Relaxed structures from a DFT study of CH3C(C)CH3 adsorbed on Ni(111)

They can include metastable forms and reference structures, such as a clean host or a free molecule. Learned potentials proposed many of the starting structures, and made any amorphous part.

A slab (C4H6Ni64, net moment 38.5 μB), relaxed in rev-vdW-DF2 with the first 32 atoms held:
74
Lattice="9.8909 0 0 -4.9455 8.5658 0 0 0 22.5" pbc="T T F"
Ni 0 0 6
Ni 2.473 0 6
Ni 4.946 0 6
Ni 7.418 0 6
Ni -1.236 2.141 6
Ni 1.236 2.141 6
Ni 3.709 2.141 6
Ni 6.182 2.141 6
Ni -2.473 4.283 6
Ni 0 4.283 6
Ni 2.473 4.283 6
Ni 4.946 4.283 6
Ni -3.709 6.424 6
Ni -1.236 6.424 6
Ni 1.236 6.424 6
Ni 3.709 6.424 6
Ni 0 1.428 8.019
Ni 2.473 1.428 8.019
Ni 4.946 1.428 8.019
Ni 7.418 1.428 8.019
Ni -1.236 3.569 8.019
Ni 1.236 3.569 8.019
Ni 3.709 3.569 8.019
Ni 6.182 3.569 8.019
Ni -2.473 5.71 8.019
Ni 0 5.71 8.019
Ni 2.473 5.71 8.019
Ni 4.946 5.71 8.019
Ni -3.709 7.852 8.019
Ni -1.236 7.852 8.019
Ni 1.236 7.852 8.019
Ni 3.709 7.852 8.019
Ni 1.239 0.71 10.03
Ni 3.711 0.72 10.046
Ni 6.186 0.72 10.038
Ni 8.656 0.712 10.03
Ni 2.481 2.846 10.046
Ni 0.002 2.852 10.03
Ni 4.947 2.851 10.026
Ni 7.418 2.852 10.033
Ni -1.234 4.992 10.027
Ni 1.243 4.992 10.024
Ni 3.721 4.987 10.039
Ni 6.184 4.988 10.033
Ni -2.469 7.132 10.03
Ni 0.004 7.139 10.025
Ni 2.477 7.135 10.032
Ni 4.95 7.131 10.031
Ni -1.231 2.133 12.031
Ni 1.212 2.131 12.026
Ni -2.439 4.294 12.023
Ni 0.005 4.28 12.027
Ni 2.451 4.298 12.013
Ni -3.706 6.421 12.03
Ni -1.231 6.42 12.027
Ni 1.241 6.42 12.027
Ni 3.714 6.42 12.031
Ni -2.487 8.541 12.025
Ni 0.01 8.531 12.014
Ni 2.48 8.561 12.03
Ni 4.943 8.556 12.033
Ni 3.654 2.104 12.121
Ni 6.21 2.138 12.104
Ni 4.965 4.295 12.106
C 4.957 2.852 13.277
C 4.238 2.443 14.384
H 5.248 0.524 14.541
H 3.105 4.29 14.543
C 4.566 1.167 15.117
C 3.306 3.373 15.116
H 3.647 0.603 15.342
H 2.351 2.871 15.335
H 5.047 1.411 16.081
H 3.758 3.659 16.084

A slab (C4H6Ni64, net moment 38.5 μB), relaxed in rev-vdW-DF2 with the first 32 atoms held:
74
Lattice="9.8909 0 0 -4.9455 8.5658 0 0 0 22.5" pbc="T T F"
Ni 0 0 6
Ni 2.473 0 6
Ni 4.946 0 6
Ni 7.418 0 6
Ni -1.236 2.141 6
Ni 1.236 2.141 6
Ni 3.709 2.141 6
Ni 6.182 2.141 6
Ni -2.473 4.283 6
Ni 0 4.283 6
Ni 2.473 4.283 6
Ni 4.946 4.283 6
Ni -3.709 6.424 6
Ni -1.236 6.424 6
Ni 1.236 6.424 6
Ni 3.709 6.424 6
Ni 0 1.428 8.019
Ni 2.473 1.428 8.019
Ni 4.946 1.428 8.019
Ni 7.418 1.428 8.019
Ni -1.236 3.569 8.019
Ni 1.236 3.569 8.019
Ni 3.709 3.569 8.019
Ni 6.182 3.569 8.019
Ni -2.473 5.71 8.019
Ni 0 5.71 8.019
Ni 2.473 5.71 8.019
Ni 4.946 5.71 8.019
Ni -3.709 7.852 8.019
Ni -1.236 7.852 8.019
Ni 1.236 7.852 8.019
Ni 3.709 7.852 8.019
Ni 1.25 0.709 10.036
Ni 3.716 0.705 10.042
Ni 8.663 0.714 10.027
Ni 2.479 2.85 10.027
Ni 4.954 2.849 10.028
Ni 0.008 2.854 10.028
Ni 7.427 2.855 10.029
Ni -1.228 5.003 10.036
Ni 1.241 4.995 10.026
Ni 3.717 4.995 10.031
Ni 6.192 4.995 10.032
Ni -2.468 7.136 10.026
Ni 0.002 7.138 10.043
Ni 2.478 7.139 10.028
Ni 4.953 7.139 10.031
Ni 6.178 0.704 10.055
Ni 0.012 0.003 12.028
Ni 7.459 0.003 12.025
Ni -1.219 2.145 12.03
Ni 1.247 2.138 12.024
Ni 3.716 2.171 12.016
Ni 6.211 2.161 12.025
Ni -2.458 4.281 12.029
Ni 0.009 4.285 12.024
Ni 2.482 4.28 12.027
Ni 4.955 4.281 12.03
Ni 1.275 6.404 12.016
Ni 3.72 6.421 12.029
Ni 6.159 6.405 12.028
Ni 5.026 0.037 12.137
Ni -1.244 6.409 12.104
Ni -2.481 8.557 12.101
C -1.233 7.845 13.279
C -0.5 8.26 14.376
H 3.433 1.611 14.54
H 0.634 6.412 14.536
C 4.123 0.971 15.11
C 0.437 7.332 15.107
H 5.043 1.538 15.324
H 1.394 7.834 15.317
H 3.653 0.728 16.081
H -0.008 7.051 16.079
